Relaxed surfaces of CaFe2O4 (Cmcm)

Miller indices refer to the conventional cell with roughly a = 3.1 Å, b = 10.0 Å, c = 10.1 Å. A slab's termination, or an adsorbate's site, needn't be the most stable one. Unless it was free, the lattice is the bulk crystal's, which may come from another functional.

A (130) slab with OH added as an adsorbate (8 Ca, 16 Fe, 1 H and 33 O atoms, net moment 1 μB), relaxed in r2SCAN with the first 28 atoms held:
58
Lattice="6.6993 0 0 0 9.9541 0 0 0 23.1871" pbc="T T F"
Ca 0.328 2.488 6.286
O 4.71 2.488 6.255
O 2.199 1.007 6.62
O 2.199 3.97 6.62
Fe 4.213 0.808 6.939
Fe 4.213 4.169 6.939
O 6.201 0.093 7.101
O 6.201 4.883 7.101
Fe 1.523 5.602 7.326
Fe 1.523 9.329 7.326
O 3.525 5.989 7.446
O 0.928 7.465 7.412
O 3.525 8.942 7.446
Ca 5.289 7.465 7.477
O 0.08 2.489 8.547
Ca 2.334 2.489 8.537
O 4.236 1.122 8.866
O 4.236 3.855 8.866
Fe 6.229 0.719 9.016
Fe 6.228 4.258 9.016
O 1.539 5.032 9.243
O 1.539 9.9 9.243
Fe 3.585 5.725 9.42
Fe 3.585 9.206 9.42
O 5.517 6.054 9.644
O 5.516 8.877 9.644
Ca 0.702 7.466 9.85
O 2.993 7.466 9.888
O 2.177 2.484 10.808
Ca 4.492 2.511 10.878
O 6.343 1.071 10.985
O 6.318 3.935 11.022
Fe 1.535 0.758 11.195
Fe 1.498 4.174 11.314
O 3.601 0.045 11.403
O 3.618 4.909 11.486
Fe 5.618 9.229 11.638
Fe 5.598 5.696 11.696
O 0.931 6.094 11.821
O 0.904 8.879 11.926
O 5.053 7.47 12.129
Ca 2.794 7.482 12.16
O 1.666 0.961 13.148
Fe 3.683 0.634 13.305
O 4.238 2.534 13.334
O 1.568 3.918 13.293
Fe 3.542 4.341 13.377
O 5.502 9.946 13.465
Ca 6.567 2.223 13.711
O 5.714 5.235 13.663
Fe 0.92 5.802 13.734
Fe 1.059 9.26 13.871
O 2.914 5.991 14.077
O 2.969 8.974 14.093
Ca 4.869 7.517 14.385
O 0.504 7.627 14.355
O 0.514 0.408 15.383
H 1.289 0.5 15.95

A (130) slab (8 Ca, 16 Fe and 32 O atoms), relaxed in r2SCAN with the first 28 atoms held:
56
Lattice="6.6993 0 0 0 9.9541 0 0 0 23.1871" pbc="T T F"
Ca 0.328 2.488 6.286
O 4.71 2.488 6.255
O 2.199 1.007 6.62
O 2.199 3.97 6.62
Fe 4.213 0.808 6.939
Fe 4.213 4.169 6.939
O 6.201 0.093 7.101
O 6.201 4.883 7.101
Fe 1.523 5.602 7.326
Fe 1.523 9.329 7.326
O 3.525 5.989 7.446
O 0.928 7.465 7.412
O 3.525 8.942 7.446
Ca 5.289 7.465 7.477
O 0.08 2.489 8.547
Ca 2.334 2.489 8.537
O 4.236 1.122 8.866
O 4.236 3.855 8.866
Fe 6.229 0.719 9.016
Fe 6.228 4.258 9.016
O 1.539 5.032 9.243
O 1.539 9.9 9.243
Fe 3.585 5.725 9.42
Fe 3.585 9.206 9.42
O 5.517 6.054 9.644
O 5.516 8.877 9.644
Ca 0.702 7.466 9.85
O 2.993 7.466 9.888
O 2.155 2.488 10.8
Ca 4.446 2.488 10.838
O 6.331 1.076 11.043
O 6.33 3.9 11.043
Fe 1.564 0.748 11.271
Fe 1.562 4.228 11.27
O 3.607 0.053 11.445
O 3.607 4.922 11.445
Fe 5.618 5.696 11.673
Fe 5.621 9.233 11.671
O 0.911 6.098 11.822
O 0.91 8.831 11.824
O 5.067 7.465 12.142
Ca 2.814 7.461 12.151
O 1.622 1.011 13.244
Ca 6.558 2.484 13.217
O 1.621 3.961 13.241
O 4.22 2.488 13.274
Fe 3.632 0.62 13.363
Fe 3.623 4.35 13.362
O 5.647 5.071 13.587
O 5.639 9.863 13.588
Fe 0.932 5.784 13.75
Fe 0.94 9.144 13.751
O 2.947 5.982 14.068
O 2.947 8.944 14.067
O 0.437 7.465 14.433
Ca 4.819 7.462 14.405

A (130) slab (8 Ca, 16 Fe and 32 O atoms), relaxed in HSE06+D4 with the first 28 atoms held:
56
Lattice="6.6993 0 0 0 9.9541 0 0 0 23.1871" pbc="T T F"
Ca 0.328 2.488 6.286
O 4.71 2.488 6.255
O 2.199 1.007 6.62
O 2.199 3.97 6.62
Fe 4.213 0.808 6.939
Fe 4.213 4.169 6.939
O 6.201 0.093 7.101
O 6.201 4.883 7.101
Fe 1.523 5.602 7.326
Fe 1.523 9.329 7.326
O 3.525 5.989 7.446
O 0.928 7.465 7.412
O 3.525 8.942 7.446
Ca 5.289 7.465 7.477
O 0.08 2.489 8.547
Ca 2.334 2.489 8.537
O 4.236 1.122 8.866
O 4.236 3.855 8.866
Fe 6.229 0.719 9.016
Fe 6.228 4.258 9.016
O 1.539 5.032 9.243
O 1.539 9.9 9.243
Fe 3.585 5.725 9.42
Fe 3.585 9.206 9.42
O 5.517 6.054 9.644
O 5.516 8.877 9.644
Ca 0.702 7.466 9.85
O 2.993 7.466 9.888
O 2.152 2.489 10.786
Ca 4.437 2.488 10.826
O 6.32 1.076 11.031
O 6.32 3.901 11.031
Fe 1.549 0.744 11.25
Fe 1.549 4.233 11.25
O 3.589 0.052 11.43
O 3.589 4.926 11.43
Fe 5.607 5.696 11.658
Fe 5.606 9.235 11.658
O 0.896 6.1 11.812
O 0.896 8.832 11.812
Ca 2.807 7.466 12.126
O 5.044 7.466 12.125
O 1.595 1.007 13.228
Ca 6.545 2.489 13.202
O 1.595 3.97 13.228
Fe 3.609 0.619 13.342
O 4.204 2.489 13.259
Fe 3.609 4.359 13.341
O 5.593 5.073 13.561
O 5.593 9.858 13.561
Fe 0.935 5.792 13.731
Fe 0.936 9.139 13.731
O 2.915 5.99 14.044
O 2.915 8.942 14.044
O 0.403 7.466 14.428
Ca 4.8 7.466 14.367

A (130) slab with OH added as an adsorbate (8 Ca, 16 Fe, 1 H and 33 O atoms, net moment 1 μB), relaxed in HSE06+D4 with the first 28 atoms held:
58
Lattice="6.6993 0 0 0 9.9541 0 0 0 23.1871" pbc="T T F"
Ca 0.328 2.488 6.286
O 4.71 2.488 6.255
O 2.199 1.007 6.62
O 2.199 3.97 6.62
Fe 4.213 0.808 6.939
Fe 4.213 4.169 6.939
O 6.201 0.093 7.101
O 6.201 4.883 7.101
Fe 1.523 5.602 7.326
Fe 1.523 9.329 7.326
O 3.525 5.989 7.446
O 0.928 7.465 7.412
O 3.525 8.942 7.446
Ca 5.289 7.465 7.477
O 0.08 2.489 8.547
Ca 2.334 2.489 8.537
O 4.236 1.122 8.866
O 4.236 3.855 8.866
Fe 6.229 0.719 9.016
Fe 6.228 4.258 9.016
O 1.539 5.032 9.243
O 1.539 9.9 9.243
Fe 3.585 5.725 9.42
Fe 3.585 9.206 9.42
O 5.517 6.054 9.644
O 5.516 8.877 9.644
Ca 0.702 7.466 9.85
O 2.993 7.466 9.888
O 2.176 2.487 10.794
Ca 4.482 2.511 10.859
O 6.336 1.073 10.988
O 6.302 3.929 11.018
Fe 1.536 0.745 11.179
Fe 1.484 4.178 11.282
O 3.572 0.049 11.389
O 3.611 4.918 11.476
Fe 5.615 9.235 11.632
Fe 5.587 5.697 11.68
O 0.916 6.09 11.803
O 0.894 8.874 11.919
Ca 2.787 7.475 12.144
O 5.034 7.474 12.12
O 1.646 0.953 13.153
Fe 3.664 0.634 13.284
O 4.22 2.539 13.314
O 1.552 3.915 13.259
O 5.47 0 13.44
Fe 3.521 4.342 13.356
Ca 6.541 2.232 13.639
O 5.695 5.242 13.648
Fe 0.909 5.788 13.707
Fe 1.058 9.26 13.853
O 2.885 5.979 14.062
O 2.949 8.966 14.064
O 0.497 7.642 14.334
Ca 4.863 7.522 14.353
O 0.49 0.363 15.358
H 1.233 0.414 15.963
